Relaxed structures: Fm-3m PbS(110) on Ia-3 Y2O3(110)

6 cells of PbS(110) on 2 of Y2O3(110), with [1-1-1] along [001]; the film is strained by +2.8% and +2.8% in the plane and −2.4% along its normal. The learned potential PET-MAD placed the film on the substrate, for up to three pairs of terminations. DFT then relaxed up to 6 Å on each side of the interface, with the rest of the substrate held and the rest of the film rigid, and the same atoms of each slab alone.

The strained slab of Fm-3m PbS(110) alone (66 Pb and 66 S atoms), relaxed in r2SCAN+rVV10:
132
Lattice="6.1113 8.6428 0 -12.2227 8.6428 0 0 0 33.6" pbc="T T F"
Pb -0.003 0.279 6.6
Pb -2.041 6.04 6.599
Pb 2.203 7.003 6.604
Pb -7.982 9.884 6.604
Pb -4.078 11.803 6.6
Pb 0.166 12.764 6.604
S -0.881 2.762 6.67
S 3.092 4.489 6.682
S -7.093 7.369 6.681
S -2.919 8.524 6.669
S 1.055 10.25 6.682
S -4.955 14.287 6.67
S -4.006 5.099 8.385
S 0.08 6.542 8.385
S 4.143 7.98 8.385
S -10.105 9.423 8.386
S -6.043 10.861 8.385
S -1.957 12.303 8.386
Pb -2.97 2.183 8.464
Pb 1.107 3.624 8.464
Pb -9.078 6.505 8.464
Pb -5.007 7.945 8.464
Pb -0.931 9.385 8.464
Pb -7.044 13.707 8.464
Pb -6.037 4.387 10.698
Pb -1.956 5.809 10.724
S -6.939 6.936 10.734
Pb 2.111 7.268 10.698
Pb -12.142 8.691 10.724
S 1.209 9.818 10.734
Pb -8.074 10.149 10.698
Pb -3.993 11.572 10.724
S -8.976 12.698 10.734
S -0.832 2.628 10.756
S -2.869 8.39 10.755
S -4.906 14.152 10.755
Pb -2.93 2.079 12.698
Pb 1.144 3.52 12.698
S -3.948 4.96 12.698
Pb -9.041 6.401 12.698
S 0.126 6.401 12.698
Pb -4.967 7.841 12.698
S 4.2 7.841 12.698
S -10.06 9.281 12.698
Pb -0.893 9.281 12.698
S -5.985 10.722 12.698
S -1.911 12.162 12.698
Pb -7.004 13.603 12.698
S -0.893 2.799 14.749
Pb -5.985 4.24 14.749
Pb -1.911 5.68 14.749
S -7.004 7.121 14.749
Pb 2.163 7.121 14.749
Pb -12.097 8.561 14.749
S -2.93 8.561 14.749
Pb -8.023 10.002 14.749
S 1.145 10.002 14.749
Pb -3.948 11.442 14.749
S -9.041 12.883 14.749
S -4.967 14.323 14.749
Pb -2.93 2.079 16.801
Pb 1.144 3.52 16.801
S -3.948 4.96 16.801
Pb -9.041 6.401 16.801
S 0.126 6.401 16.801
Pb -4.967 7.841 16.801
S 4.2 7.841 16.801
S -10.06 9.281 16.801
Pb -0.893 9.281 16.801
S -5.985 10.722 16.801
S -1.911 12.162 16.801
Pb -7.004 13.603 16.801
S -0.893 2.799 18.852
Pb -5.985 4.24 18.852
Pb -1.911 5.68 18.852
S -7.004 7.121 18.852
Pb 2.163 7.121 18.852
Pb -12.097 8.561 18.852
S -2.93 8.561 18.852
Pb -8.023 10.002 18.852
S 1.145 10.002 18.852
Pb -3.948 11.442 18.852
S -9.041 12.883 18.852
S -4.967 14.323 18.852
Pb -2.93 2.079 20.904
Pb 1.144 3.52 20.904
S -3.948 4.96 20.904
Pb -9.041 6.401 20.904
S 0.126 6.401 20.904
Pb -4.967 7.841 20.904
S 4.2 7.841 20.904
S -10.06 9.281 20.904
Pb -0.893 9.281 20.904
S -5.985 10.722 20.904
S -1.911 12.162 20.904
Pb -7.004 13.603 20.904
S -0.957 2.983 22.86
S 3.117 4.424 22.86
Pb -1.864 5.542 22.891
Pb 2.21 6.982 22.891
S -7.068 7.305 22.86
S -2.994 8.745 22.86
Pb -7.975 9.863 22.891
S 1.08 10.186 22.86
Pb -3.901 11.304 22.891
Pb 0.173 12.744 22.891
S -5.031 14.507 22.86
Pb -5.938 17.066 22.891
Pb 1.18 3.424 25.148
Pb -4.931 7.746 25.148
Pb -0.857 9.186 25.148
Pb 3.217 10.627 25.148
Pb -6.968 13.508 25.148
Pb -2.894 14.948 25.148
S -3.883 4.791 25.231
S 0.191 6.231 25.231
S 4.265 7.672 25.231
S -9.995 9.112 25.231
S -5.921 10.553 25.231
S -1.846 11.993 25.231
S -0.786 2.502 26.929
S -6.897 6.823 26.929
S -2.823 8.264 26.929
S 1.252 9.704 26.929
S -8.934 12.585 26.929
S -4.86 14.026 26.929
Pb -6.012 4.328 27.014
Pb -1.938 5.768 27.014
Pb 2.136 7.209 27.014
Pb -12.124 8.649 27.014
Pb -8.05 10.09 27.014
Pb -3.975 11.53 27.014

The interface (120 O, 66 Pb, 66 S and 80 Y atoms), relaxed in r2SCAN+rVV10:
332
Lattice="6.1113 8.6428 0 -12.2227 8.6428 0 0 0 53.76" pbc="T T F"
Y 1.737 5.123 6.936
O -3.744 8.007 6.902
O 5.423 8.007 6.902
O -7.068 9.467 6.889
O 2.099 9.467 6.889
Y -1.319 13.765 6.936
O -5.24 5.138 6.976
O -8.296 13.781 6.976
O -0.431 5.522 7.099
Y -7.842 11.571 7.137
Y 1.325 11.571 7.137
O -3.487 14.165 7.099
O 2.05 3.072 7.223
Y -1.753 7.263 7.15
O -1.006 11.714 7.223
Y -4.809 15.906 7.15
O -2.675 3.271 7.284
Y -4.915 9.826 7.31
Y 4.252 9.826 7.31
O -5.731 11.913 7.284
Y -4.772 6.605 8.514
Y 4.395 6.605 8.514
O -9.924 8.548 8.515
O -0.757 8.548 8.515
O -7.128 6.404 8.645
O 2.039 6.404 8.645
O -0.489 2.272 8.799
Y -1.496 4.283 8.765
Y -7.665 8.625 8.832
Y 1.502 8.625 8.832
O -3.545 10.914 8.799
Y -4.552 12.926 8.765
O -2.563 6.33 8.921
O -5.618 14.972 8.921
Y -10.536 10.656 9.117
Y -1.369 10.656 9.117
O -5.429 8.737 9.168
O 3.738 8.737 9.168
O -8.204 10.816 9.161
O 0.963 10.816 9.161
Y -1.328 7.403 10.531
Y -4.384 16.046 10.531
O -2.573 3.25 10.579
O -5.1 5.609 10.558
O -5.628 11.893 10.579
O -8.156 14.252 10.558
Y -1.347 1.367 10.742
O -0.473 5.261 10.663
Y -4.403 10.01 10.742
O -3.529 13.904 10.663
O 2.052 3.471 10.828
Y -7.439 5.679 10.761
Y 1.728 5.679 10.761
O -1.004 12.114 10.828
O -8.332 7.836 10.904
O 0.835 7.836 10.904
O -11.372 9.431 10.917
O -2.205 9.431 10.917
Y -4.769 3.394 10.982
Y -7.825 12.037 10.982
O -5.25 8.638 12.292
O 3.917 8.638 12.292
Y -1.726 4.462 12.368
O -2.329 6.713 12.373
Y -4.782 13.105 12.368
O -5.385 15.356 12.373
O -8.44 10.482 12.53
O 0.727 10.482 12.53
Y 1.528 2.161 12.611
Y -4.583 6.482 12.611
Y 4.583 6.482 12.611
Y -1.528 10.803 12.611
O -0.727 2.482 12.692
O -3.782 11.125 12.692
O -6.838 6.251 12.849
O 2.329 6.251 12.849
O -3.917 4.326 12.93
Y -7.441 8.502 12.854
Y 1.726 8.502 12.854
O -6.973 12.969 12.93
Y -1.329 0.94 14.239
Y -4.385 9.583 14.239
O 2.194 3.515 14.318
O -0.862 5.123 14.327
O -0.862 12.158 14.318
O -3.917 13.766 14.327
O -11.228 9.496 14.4
O -2.061 9.496 14.4
Y -1.726 7.282 14.482
Y -7.838 11.603 14.482
Y 1.329 11.603 14.482
Y -4.782 15.924 14.482
O -4.05 7.377 14.637
O 5.117 7.377 14.637
O -8.694 7.704 14.565
O 0.473 7.704 14.565
O -6.584 9.722 14.646
O 2.583 9.722 14.646
Y -7.838 5.542 14.725
Y 1.329 5.542 14.725
O -3.782 4.231 16.034
O -6.838 12.874 16.034
O -0.994 2.119 16.115
Y 1.329 2.301 16.11
O -4.05 10.761 16.115
Y -1.726 10.944 16.11
O -6.584 6.624 16.272
O 2.583 6.624 16.272
Y -1.528 4.321 16.353
Y -7.639 8.643 16.353
Y 1.528 8.643 16.353
O -8.694 10.661 16.435
O 0.473 10.661 16.435
Y -4.583 12.964 16.353
Y -4.385 6.342 16.596
O -2.061 6.524 16.591
Y -7.441 14.984 16.596
O -5.117 15.167 16.591
O 0.727 4.412 16.672
O -2.329 13.055 16.672
Y -4.385 3.101 17.981
Y -7.441 11.743 17.981
O -8.694 7.563 18.061
O 0.473 7.563 18.061
O -6.584 9.582 18.142
O 2.583 9.582 18.142
O -11.228 9.908 18.069
O -2.061 9.908 18.069
Y -1.329 1.361 18.224
Y -7.441 5.683 18.224
Y 1.726 5.683 18.224
Y -4.385 10.004 18.224
O -4.05 7.79 18.307
O 5.117 7.79 18.307
O -2.194 3.52 18.38
O -5.25 5.128 18.388
O -5.25 12.163 18.38
O -8.306 13.77 18.388
Y -10.893 7.703 18.468
Y -1.726 7.703 18.468
O 0.823 4.33 19.78
Y -7.854 8.775 19.839
O -8.471 11.028 19.828
O -2.187 12.95 19.765
Y 1.326 8.79 19.87
O 0.756 11.044 19.904
O -2.312 6.168 20.047
O -5.387 14.805 20.021
Y -4.569 6.482 20.07
Y 4.588 6.49 20.084
O -6.82 6.807 20.145
Y -10.695 10.791 20.099
Y -1.53 10.791 20.101
O 2.327 6.829 20.16
Y -1.339 4.183 20.339
O -3.785 10.574 20.319
Y -4.367 12.837 20.294
O -0.738 1.919 20.356
O -10.052 8.627 20.416
O -0.856 8.643 20.411
Y -7.399 5.282 21.714
Y 1.712 5.306 21.722
O -5.105 5.157 21.838
O 5.245 7.786 21.834
O -3.945 7.863 21.804
O -6.978 9.459 21.764
O -8.218 13.819 21.828
O 2.224 9.495 21.906
Y -7.79 11.642 21.918
Y 1.295 11.623 22.028
O -5.58 12.075 22.046
Y -4.816 15.924 22.041
O 2.023 3.082 22.12
O -2.554 3.339 22.133
Y -1.709 7.294 22.072
O -0.989 11.677 22.138
O -3.5 14.069 22.108
O -0.487 5.366 22.191
Y -4.808 9.886 22.206
Y -1.652 1.21 22.266
O -7.054 6.588 23.387
O -9.989 8.742 23.382
O -0.592 8.672 23.437
O 2.065 6.607 23.454
Y -4.822 6.727 23.47
Y 4.335 6.496 23.574
O -3.519 10.928 23.577
O -2.765 6.129 23.689
Y -7.729 8.64 23.712
Y -4.356 12.955 23.694
Y -1.593 4.367 23.77
Y 1.617 8.653 23.82
O -8.152 10.901 23.886
O -5.744 14.667 23.931
O -0.418 2.341 23.983
Y -1.452 10.597 24.011
Y -10.269 10.718 24.012
O 3.942 8.625 24.077
O -5.498 8.74 24.173
O 0.838 11.068 24.294
Pb -0.677 0.633 25.61
S -2.106 12.899 25.741
Pb -5.452 4.122 25.849
S -8.43 13.851 26.215
Pb -5.45 9.361 26.349
S -8.433 9.202 26.437
S -2.253 4.69 26.528
S -2.495 9.176 26.504
Pb -5.83 13.777 26.526
Pb 0.455 4.881 26.67
Pb 0.21 8.982 26.733
S 3.122 9.35 26.826
Pb -2.555 11.466 28.127
Pb -8.548 7.184 28.21
S 0.404 11.295 28.175
S 0.498 2.809 28.347
S -5.619 7.109 28.257
Pb -8.571 11.332 28.278
Pb -2.708 6.975 28.392
Pb 3.587 7.062 28.446
S -5.705 15.716 28.36
S 0.426 6.932 28.49
S -5.69 11.548 28.463
Pb -2.506 2.771 28.56
S -8.489 9.159 30.303
Pb -5.625 9.255 30.402
Pb -5.732 5.021 30.461
Pb -11.765 9.143 30.494
S -2.37 9.191 30.467
Pb -5.659 13.545 30.48
Pb 0.486 4.798 30.569
S -2.378 4.972 30.615
Pb 0.39 9.202 30.638
S 3.796 9.181 30.603
S -8.531 13.488 30.556
S -2.359 13.565 30.553
Pb -2.51 2.741 32.535
S 0.545 2.741 32.535
Pb -8.622 7.062 32.535
S -5.566 7.062 32.535
Pb -2.51 7.062 32.535
S 0.545 7.062 32.535
Pb 3.601 7.062 32.535
Pb -8.622 11.383 32.535
S -5.566 11.383 32.535
Pb -2.51 11.383 32.535
S 0.545 11.383 32.535
S -5.566 15.705 32.535
Pb -5.566 4.901 34.587
S -2.51 4.901 34.587
Pb 0.545 4.901 34.587
Pb -11.677 9.223 34.587
S -8.622 9.223 34.587
Pb -5.566 9.223 34.587
S -2.51 9.223 34.587
Pb 0.545 9.223 34.587
S 3.601 9.223 34.587
S -8.622 13.544 34.587
Pb -5.566 13.544 34.587
S -2.51 13.544 34.587
Pb -2.51 2.741 36.639
S 0.545 2.741 36.639
Pb -8.622 7.062 36.639
S -5.566 7.062 36.639
Pb -2.51 7.062 36.639
S 0.545 7.062 36.639
Pb 3.601 7.062 36.639
Pb -8.622 11.383 36.639
S -5.566 11.383 36.639
Pb -2.51 11.383 36.639
S 0.545 11.383 36.639
S -5.566 15.705 36.639
Pb -5.566 4.901 38.69
S -2.51 4.901 38.69
Pb 0.545 4.901 38.69
Pb -11.677 9.223 38.69
S -8.622 9.223 38.69
Pb -5.566 9.223 38.69
S -2.51 9.223 38.69
Pb 0.545 9.223 38.69
S 3.601 9.223 38.69
S -8.622 13.544 38.69
Pb -5.566 13.544 38.69
S -2.51 13.544 38.69
Pb -2.51 2.741 40.742
S 0.545 2.741 40.742
Pb -8.622 7.062 40.742
S -5.566 7.062 40.742
Pb -2.51 7.062 40.742
S 0.545 7.062 40.742
Pb 3.601 7.062 40.742
Pb -8.622 11.383 40.742
S -5.566 11.383 40.742
Pb -2.51 11.383 40.742
S 0.545 11.383 40.742
S -5.566 15.705 40.742
Pb 0.399 0.578 42.729
Pb -5.712 4.9 42.729
S -2.315 4.902 42.698
Pb 0.399 4.9 42.729
S -8.427 9.223 42.698
Pb -5.712 9.221 42.729
S -2.315 9.223 42.698
Pb 0.399 9.221 42.729
S 3.796 9.223 42.698
S -8.427 13.545 42.698
Pb -5.712 13.543 42.729
S -2.315 13.545 42.698
Pb -2.612 2.742 44.986
Pb -8.724 7.064 44.986
Pb -2.612 7.064 44.986
Pb 3.499 7.064 44.986
Pb -8.724 11.385 44.986
Pb -2.612 11.385 44.986
S 0.364 2.745 45.068
S -5.747 7.067 45.068
S 0.364 7.067 45.068
S -5.747 11.388 45.068
S 0.364 11.388 45.068
S -5.747 15.71 45.068
S -2.827 4.903 46.767
S 3.285 4.903 46.767
S -8.938 9.225 46.767
S -2.827 9.225 46.767
S 3.285 9.225 46.767
S -2.827 13.546 46.767
Pb -5.474 4.905 46.852
Pb 0.637 4.905 46.852
Pb -11.586 9.227 46.852
Pb -5.474 9.227 46.852
Pb 0.637 9.227 46.852
Pb -5.474 13.548 46.852
